Relaxed structures from a DFT study of Zn on W's site at the 1/2⟨111⟩ edge dislocation in W (Im-3m)

They can include metastable forms and reference structures, such as a clean host or a free molecule. Learned potentials proposed many of the starting structures, and made any amorphous part.

The defect in the dipole's cell (W608Zn), relaxed in PBEsol with the first 428 atoms held:
609
Lattice="39.8148 0 0 0.4843 31.2347 -2.5757 0 0 7.7272" pbc="T T T"
W 0.711 15.689 -1.291
W 3.355 15.82 -1.294
W 16.659 15.759 -1.286
W 6.01 15.929 -1.294
W 14.012 15.882 -1.284
W 8.679 15.984 -1.291
W 11.351 15.967 -1.287
W 0.592 20.234 -1.29
W 3.272 20.339 -1.292
W 16.762 20.297 -1.286
W 5.967 20.417 -1.292
W 11.377 20.444 -1.288
W 14.076 20.389 -1.286
W 8.672 20.455 -1.29
W 0.388 24.712 -1.285
W 3.152 24.807 -1.289
W 16.925 24.777 -1.291
W 5.909 24.88 -1.291
W 8.663 24.918 -1.29
W 11.415 24.911 -1.289
W 14.168 24.861 -1.289
W 22.781 28.905 -1.29
W 19.92 29.047 -1.291
W 37.164 28.962 -1.287
W 40.011 29.091 -1.287
W 3.028 29.21 -1.289
W 17.08 29.177 -1.29
W 5.849 29.31 -1.29
W 14.257 29.289 -1.29
W 8.653 29.368 -1.291
W 11.45 29.361 -1.29
W 5.374 9.097 -0.057
W 7.901 9.272 -0.063
W 0.574 0.068 -0.001
W 17.627 0.074 -0.002
W 3.426 0.197 -0.001
W 14.772 0.211 -0.003
W 6.273 0.311 -0.003
W 11.928 0.324 0
W 9.102 0.365 -0.002
W 26.237 4.12 -0.001
W 29.012 4.095 0
W 31.789 4.123 0.001
W 23.455 4.192 0
W 34.573 4.195 0
W 20.657 4.295 0.002
W 37.372 4.295 -0.003
W 0.37 4.408 -0.006
W 17.84 4.415 0.005
W 3.21 4.536 -0.01
W 14.991 4.553 0.006
W 6.105 4.687 -0.01
W 12.079 4.715 -0.001
W 9.093 4.819 0
W 23.569 8.638 -0.002
W 26.292 8.576 -0.002
W 29.019 8.553 -0.001
W 31.748 8.574 0.001
W 34.474 8.634 0.002
W 20.855 8.729 0.001
W 37.193 8.722 -0.002
W 18.154 8.838 0.008
W 39.901 8.827 -0.008
W 2.76 8.949 -0.023
W 15.489 8.968 0.026
W 10.375 9.293 0.041
W 18.364 13.384 -0.001
W 39.701 13.363 0
W 2.523 13.502 -0.004
W 15.731 13.528 0.002
W 5.157 13.643 -0.005
W 7.801 13.742 -0.004
W 13.098 13.666 0.002
W 10.452 13.753 0
W 2.43 18.047 -0.005
W 5.097 18.148 -0.005
W 15.82 18.071 0.002
W 7.779 18.21 -0.003
W 10.468 18.217 0
W 13.151 18.166 0.002
W 2.308 22.552 -0.002
W 5.031 22.632 -0.004
W 15.933 22.578 -0.001
W 7.758 22.681 -0.003
W 10.486 22.687 -0.001
W 13.212 22.651 0
W 18.875 26.91 -0.005
W 39.164 26.873 0.003
W 2.158 26.983 0
W 16.072 27.02 -0.002
W 4.952 27.076 -0.002
W 7.733 27.134 -0.003
W 10.508 27.145 -0.002
W 13.285 27.104 -0.001
W 27.611 30.897 -0.001
W 30.434 30.887 0.001
W 24.773 30.992 0
W 33.269 30.965 0
W 21.919 31.124 0
W 36.119 31.087 -0.002
W 38.972 31.217 -0.001
W 12.895 9.13 0.063
W 7.845 6.914 1.249
W 25.276 1.925 1.288
W 28.078 1.872 1.288
W 30.875 1.887 1.288
W 22.458 2.027 1.288
W 33.685 1.962 1.288
W 36.509 2.071 1.286
W 19.623 2.152 1.289
W 39.346 2.193 1.285
W 2.385 2.325 1.284
W 16.77 2.29 1.288
W 13.895 2.44 1.286
W 5.261 2.468 1.286
W 8.141 2.579 1.282
W 11.014 2.568 1.288
W 28.098 6.325 1.287
W 30.85 6.332 1.288
W 22.591 6.436 1.289
W 25.346 6.362 1.287
W 33.605 6.383 1.288
W 19.829 6.534 1.292
W 36.365 6.465 1.286
W 17.058 6.646 1.3
W 39.13 6.564 1.281
W 2.091 6.674 1.271
W 4.908 6.789 1.259
W 14.248 6.765 1.31
W 11.331 6.902 1.325
W 36.219 10.936 1.29
W 20.054 11.022 1.287
W 38.894 11.047 1.287
W 17.401 11.149 1.293
W 1.731 11.175 1.279
W 4.355 11.326 1.27
W 14.775 11.3 1.302
W 6.958 11.479 1.267
W 9.565 11.543 1.288
W 12.173 11.461 1.306
W 1.592 15.734 1.284
W 17.539 15.714 1.289
W 14.896 15.844 1.292
W 4.239 15.86 1.281
W 12.24 15.945 1.29
W 6.899 15.955 1.283
W 9.57 15.986 1.287
W 1.483 20.271 1.284
W 17.653 20.261 1.288
W 4.169 20.369 1.283
W 6.868 20.435 1.285
W 12.278 20.431 1.289
W 14.973 20.361 1.29
W 9.574 20.457 1.287
W 1.309 24.746 1.289
W 17.845 24.745 1.283
W 4.072 24.835 1.286
W 15.086 24.836 1.286
W 6.828 24.898 1.285
W 9.58 24.921 1.286
W 12.332 24.899 1.287
W 35.253 28.87 1.289
W 20.871 29.001 1.285
W 38.115 29.006 1.289
W 1.141 29.131 1.288
W 18.025 29.135 1.285
W 3.97 29.246 1.286
W 6.786 29.336 1.285
W 12.383 29.343 1.285
W 15.196 29.255 1.286
W 9.586 29.374 1.285
W 3.644 8.994 2.544
W 6.228 9.16 2.504
W 8.746 9.3 2.54
W 18.579 0.028 2.575
W 1.525 0.112 2.575
W 4.377 0.238 2.574
W 15.724 0.166 2.573
W 7.218 0.338 2.571
W 12.874 0.291 2.574
W 10.042 0.362 2.574
W 27.163 4.106 2.575
W 29.937 4.099 2.576
W 32.716 4.143 2.576
W 24.384 4.164 2.575
W 35.505 4.226 2.575
W 21.591 4.258 2.577
W 38.308 4.331 2.572
W 1.313 4.449 2.568
W 18.781 4.373 2.579
W 15.946 4.505 2.583
W 4.167 4.583 2.566
W 7.089 4.737 2.574
W 13.058 4.661 2.581
W 10.076 4.81 2.566
W 24.476 8.614 2.573
W 27.2 8.563 2.574
W 29.928 8.555 2.576
W 32.656 8.59 2.577
W 21.758 8.696 2.575
W 35.381 8.661 2.577
W 19.052 8.8 2.581
W 38.098 8.755 2.572
W 0.982 8.865 2.564
W 16.375 8.921 2.593
W 13.754 9.07 2.625
W 11.222 9.255 2.642
W 19.244 13.339 2.574
W 37.936 13.276 2.577
W 0.766 13.408 2.574
W 16.608 13.479 2.577
W 3.401 13.55 2.571
W 13.976 13.623 2.578
W 6.037 13.683 2.571
W 11.336 13.732 2.577
W 8.685 13.758 2.573
W 0.66 17.966 2.572
W 16.705 18.033 2.577
W 3.317 18.084 2.57
W 14.043 18.138 2.578
W 5.99 18.174 2.571
W 8.675 18.219 2.573
W 11.364 18.205 2.576
W 0.498 22.487 2.577
W 16.838 22.548 2.574
W 3.215 22.581 2.572
W 14.12 22.63 2.576
W 5.939 22.653 2.572
W 8.667 22.688 2.573
W 11.395 22.68 2.575
W 19.814 26.871 2.57
W 40.102 26.911 2.577
W 3.09 27.016 2.574
W 17.005 26.986 2.572
W 5.88 27.1 2.573
W 8.658 27.144 2.573
W 11.433 27.137 2.574
W 14.212 27.08 2.574
W 28.553 30.881 2.576
W 31.377 30.904 2.578
W 25.72 30.953 2.575
W 34.218 31.004 2.575
W 22.871 31.078 2.576
W 37.07 31.13 2.574
W 20.015 31.216 2.575
W 3.022 6.712 3.841
W 5.87 6.835 3.829
W 5.223 11.382 3.842
W 7.826 11.514 3.846
W 26.212 1.9 3.864
W 29.01 1.869 3.864
W 31.81 1.906 3.864
W 23.399 1.989 3.863
W 34.625 1.996 3.863
W 20.57 2.109 3.864
W 37.454 2.111 3.861
W 0.48 2.236 3.86
W 17.724 2.243 3.864
W 3.342 2.372 3.86
W 14.856 2.39 3.862
W 6.223 2.512 3.862
W 11.973 2.532 3.86
W 9.099 2.584 3.859
W 26.263 6.345 3.862
W 29.015 6.322 3.863
W 31.768 6.345 3.864
W 23.51 6.408 3.863
W 34.524 6.407 3.863
W 20.75 6.499 3.866
W 37.286 6.497 3.86
W 0.238 6.599 3.854
W 17.984 6.607 3.872
W 15.193 6.724 3.884
W 8.96 6.919 3.85
W 12.319 6.864 3.899
W 20.943 10.983 3.861
W 37.113 10.971 3.865
W 18.283 11.105 3.866
W 39.78 11.088 3.86
W 2.609 11.222 3.852
W 15.648 11.246 3.874
W 13.041 11.413 3.883
W 10.437 11.53 3.874
W 39.646 15.643 3.862
W 18.419 15.668 3.863
W 2.473 15.778 3.858
W 15.778 15.802 3.867
W 5.124 15.897 3.857
W 13.127 15.916 3.867
W 7.788 15.974 3.86
W 10.46 15.981 3.864
W 2.377 20.306 3.859
W 15.868 20.331 3.865
W 5.068 20.395 3.859
W 7.77 20.447 3.861
W 13.178 20.412 3.865
W 10.476 20.453 3.863
W 18.767 24.71 3.857
W 39.28 24.678 3.868
W 2.231 24.778 3.863
W 16.005 24.808 3.861
W 4.99 24.859 3.861
W 7.746 24.911 3.861
W 10.498 24.919 3.862
W 13.25 24.882 3.862
W 36.209 28.917 3.865
W 21.824 28.954 3.861
W 39.063 29.049 3.864
W 18.971 29.092 3.86
W 2.086 29.171 3.863
W 16.137 29.217 3.861
W 4.91 29.28 3.861
W 13.319 29.319 3.861
W 7.72 29.356 3.861
W 10.518 29.371 3.861
W 16.676 0.12 5.149
W 5.325 0.277 5.149
W 13.822 0.253 5.149
W 8.161 0.356 5.148
W 36.438 4.259 5.149
W 39.246 4.369 5.146
W 2.259 4.491 5.142
W 5.133 4.634 5.141
W 11.078 4.768 5.137
W 25.384 8.593 5.149
W 39.001 8.79 5.146
W 1.873 8.905 5.135
W 4.513 9.043 5.108
W 7.064 9.223 5.073
W 20.125 13.295 5.148
W 1.645 13.455 5.149
W 4.278 13.598 5.146
W 6.918 13.717 5.147
W 1.544 18.008 5.147
W 4.206 18.118 5.146
W 6.884 18.195 5.147
W 17.742 22.515 5.148
W 4.122 22.608 5.147
W 6.848 22.669 5.148
W 20.755 26.829 5.144
W 17.939 26.949 5.147
W 6.806 27.119 5.148
W 9.583 27.148 5.149
W 15.141 27.052 5.149
W 39.438 0.025 5.15
W 2.475 0.155 5.151
W 10.984 0.347 5.151
W 25.311 4.14 5.151
W 28.088 4.098 5.151
W 30.863 4.108 5.152
W 22.524 4.224 5.152
W 33.644 4.167 5.151
W 19.72 4.334 5.154
W 16.896 4.459 5.158
W 14.028 4.606 5.156
W 8.095 4.783 5.159
W 28.11 8.556 5.15
W 30.838 8.562 5.152
W 33.565 8.611 5.153
W 22.663 8.666 5.15
W 36.287 8.69 5.151
W 19.952 8.763 5.154
W 17.263 8.878 5.163
W 14.616 9.017 5.187
W 12.057 9.2 5.225
W 9.556 9.3 5.156
W 38.819 13.319 5.152
W 17.486 13.431 5.151
W 14.854 13.577 5.154
W 12.218 13.703 5.154
W 9.568 13.762 5.15
W 17.589 17.992 5.153
W 14.932 18.106 5.154
W 9.572 18.221 5.15
W 12.259 18.189 5.153
W 1.403 22.52 5.151
W 15.027 22.606 5.151
W 9.577 22.69 5.15
W 12.304 22.668 5.151
W 38.225 26.834 5.155
W 1.223 26.947 5.152
W 4.022 27.047 5.15
W 12.358 27.123 5.15
W 26.667 30.92 5.15
W 29.493 30.878 5.151
W 32.322 30.931 5.152
W 23.822 31.034 5.152
W 35.168 31.045 5.15
W 20.968 31.17 5.151
W 38.021 31.173 5.15
W 27.145 1.883 6.44
W 29.943 1.875 6.44
W 32.746 1.932 6.439
W 24.338 1.955 6.439
W 35.567 2.032 6.438
W 21.515 2.067 6.44
W 18.675 2.197 6.44
W 38.399 2.151 6.436
W 1.431 2.28 6.436
W 15.814 2.339 6.439
W 4.301 2.42 6.437
W 12.933 2.49 6.436
W 7.182 2.55 6.436
W 10.057 2.582 6.439
W 27.181 6.332 6.438
W 29.933 6.325 6.439
W 24.428 6.383 6.439
W 32.686 6.362 6.44
W 35.444 6.435 6.438
W 21.671 6.467 6.441
W 38.208 6.53 6.435
W 1.163 6.636 6.426
W 18.907 6.569 6.446
W 3.961 6.749 6.413
W 6.849 6.882 6.393
W 21.835 10.947 6.436
W 38.005 11.008 6.439
W 0.849 11.131 6.433
W 19.167 11.063 6.44
W 16.523 11.196 6.447
W 3.483 11.273 6.424
W 6.089 11.435 6.417
W 8.694 11.537 6.429
W 16.128 6.685 6.456
W 13.293 6.811 6.466
W 10.273 6.922 6.451
W 13.906 11.357 6.457
W 11.304 11.501 6.455
W 19.299 15.622 -1.289
W 27.314 19.742 -1.34
W 29.911 19.706 -1.263
W 32.503 19.807 -1.258
W 24.697 19.889 -1.305
W 22.078 20.048 -1.303
W 35.109 19.97 -1.274
W 37.746 20.111 -1.281
W 19.431 20.181 -1.29
W 28.302 24.315 -1.303
W 25.3 24.431 -1.318
W 34.634 24.494 -1.261
W 22.468 24.559 -1.308
W 37.431 24.605 -1.276
W 19.689 24.674 -1.297
W 28.537 28.659 -1.29
W 31.412 28.691 -1.287
W 25.663 28.753 -1.287
W 34.293 28.82 -1.287
W 31.738 24.349 -1.245
W 26.544 22.046 -0.082
W 29.024 13.026 0
W 31.713 13.048 0.002
W 23.665 13.14 -0.004
W 26.337 13.056 -0.003
W 34.389 13.126 0.002
W 37.052 13.235 0.002
W 21.008 13.253 -0.003
W 26.38 17.542 -0.005
W 29.028 17.482 0
W 31.678 17.526 0.004
W 34.315 17.645 0.006
W 23.747 17.669 -0.007
W 21.114 17.814 -0.003
W 36.949 17.788 0.002
W 18.473 17.949 0.001
W 39.592 17.923 -0.002
W 29.042 21.946 -0.009
W 23.984 22.228 -0.042
W 34.08 22.199 0.046
W 36.72 22.336 0.017
W 21.337 22.366 -0.016
W 18.646 22.48 -0.005
W 39.409 22.451 0.004
W 27.518 26.475 0.013
W 30.497 26.458 -0.012
W 24.569 26.637 -0.006
W 33.458 26.605 0.008
W 21.7 26.785 -0.009
W 36.336 26.751 0.009
W 31.53 22.019 0.084
W 25.418 10.833 1.284
W 28.121 10.791 1.287
W 30.826 10.797 1.288
W 33.528 10.848 1.291
W 22.728 10.914 1.284
W 25.476 15.338 1.284
W 28.133 15.264 1.283
W 30.808 15.27 1.29
W 33.47 15.349 1.295
W 22.82 15.443 1.281
W 36.122 15.465 1.292
W 20.179 15.577 1.285
W 38.765 15.599 1.288
W 28.152 19.717 1.262
W 30.75 19.727 1.337
W 25.561 19.831 1.258
W 33.368 19.861 1.306
W 22.954 19.999 1.274
W 35.984 20.02 1.303
W 20.315 20.139 1.281
W 38.63 20.154 1.289
W 29.639 24.317 1.298
W 26.282 24.373 1.251
W 32.726 24.404 1.322
W 23.403 24.521 1.263
W 35.572 24.531 1.309
W 20.613 24.637 1.277
W 38.357 24.642 1.296
W 26.623 28.711 1.289
W 29.497 28.657 1.291
W 32.37 28.728 1.287
W 23.74 28.853 1.287
W 27.38 21.963 2.509
W 24.847 22.183 2.517
W 27.232 13.04 2.573
W 29.92 13.028 2.576
W 24.554 13.108 2.572
W 32.605 13.071 2.578
W 21.892 13.213 2.572
W 35.279 13.159 2.578
W 27.279 17.542 2.585
W 29.916 17.469 2.569
W 24.624 17.619 2.567
W 32.558 17.563 2.581
W 35.192 17.695 2.582
W 21.993 17.768 2.572
W 37.83 17.833 2.576
W 19.354 17.904 2.575
W 29.854 21.945 2.617
W 34.947 22.246 2.61
W 22.225 22.32 2.556
W 19.546 22.444 2.568
W 37.613 22.377 2.587
W 28.519 26.429 2.584
W 31.505 26.501 2.578
W 25.537 26.582 2.568
W 22.65 26.739 2.567
W 34.427 26.659 2.584
W 37.282 26.793 2.582
W 32.361 22.079 2.651
W 26.413 19.786 3.838
W 23.828 19.945 3.844
W 27.261 24.334 3.822
W 24.349 24.478 3.837
W 21.539 24.598 3.849
W 26.318 10.815 3.861
W 29.022 10.788 3.863
W 31.727 10.81 3.865
W 23.624 10.883 3.859
W 34.426 10.875 3.866
W 26.357 15.3 3.856
W 29.027 15.256 3.863
W 31.698 15.288 3.87
W 23.703 15.403 3.857
W 34.355 15.385 3.869
W 21.059 15.532 3.86
W 37.003 15.509 3.866
Zn 29.031 19.666 3.862
W 31.65 19.763 3.889
W 34.235 19.917 3.885
W 21.196 20.096 3.856
W 36.866 20.067 3.872
W 18.545 20.221 3.862
W 39.515 20.194 3.864
W 30.751 24.318 3.899
W 33.684 24.451 3.892
W 36.504 24.567 3.88
W 27.581 28.673 3.861
W 30.453 28.661 3.868
W 24.7 28.803 3.863
W 33.333 28.773 3.864
W 25.446 13.081 5.148
W 22.777 13.174 5.148
W 30.78 17.528 5.142
W 25.502 17.582 5.145
W 22.87 17.72 5.144
W 28.219 21.953 5.1
W 25.71 22.113 5.082
W 23.113 22.275 5.12
W 20.443 22.406 5.141
W 29.501 26.417 5.148
W 26.515 26.526 5.147
W 23.604 26.691 5.143
W 28.128 13.031 5.15
W 30.817 13.035 5.153
W 33.499 13.096 5.154
W 36.166 13.196 5.154
W 28.141 17.475 5.158
W 33.437 17.596 5.159
W 36.07 17.742 5.154
W 20.233 17.86 5.15
W 38.71 17.878 5.152
W 30.69 21.938 5.21
W 33.218 22.154 5.216
W 35.832 22.291 5.173
W 38.51 22.415 5.159
W 32.487 26.553 5.16
W 35.383 26.706 5.16
W 27.218 10.8 6.438
W 29.923 10.79 6.439
W 32.628 10.827 6.442
W 24.519 10.855 6.435
W 35.323 10.904 6.442
W 27.246 15.277 6.436
W 29.92 15.26 6.443
W 32.579 15.323 6.443
W 24.587 15.366 6.432
W 35.24 15.423 6.445
W 21.939 15.486 6.434
W 37.884 15.554 6.441
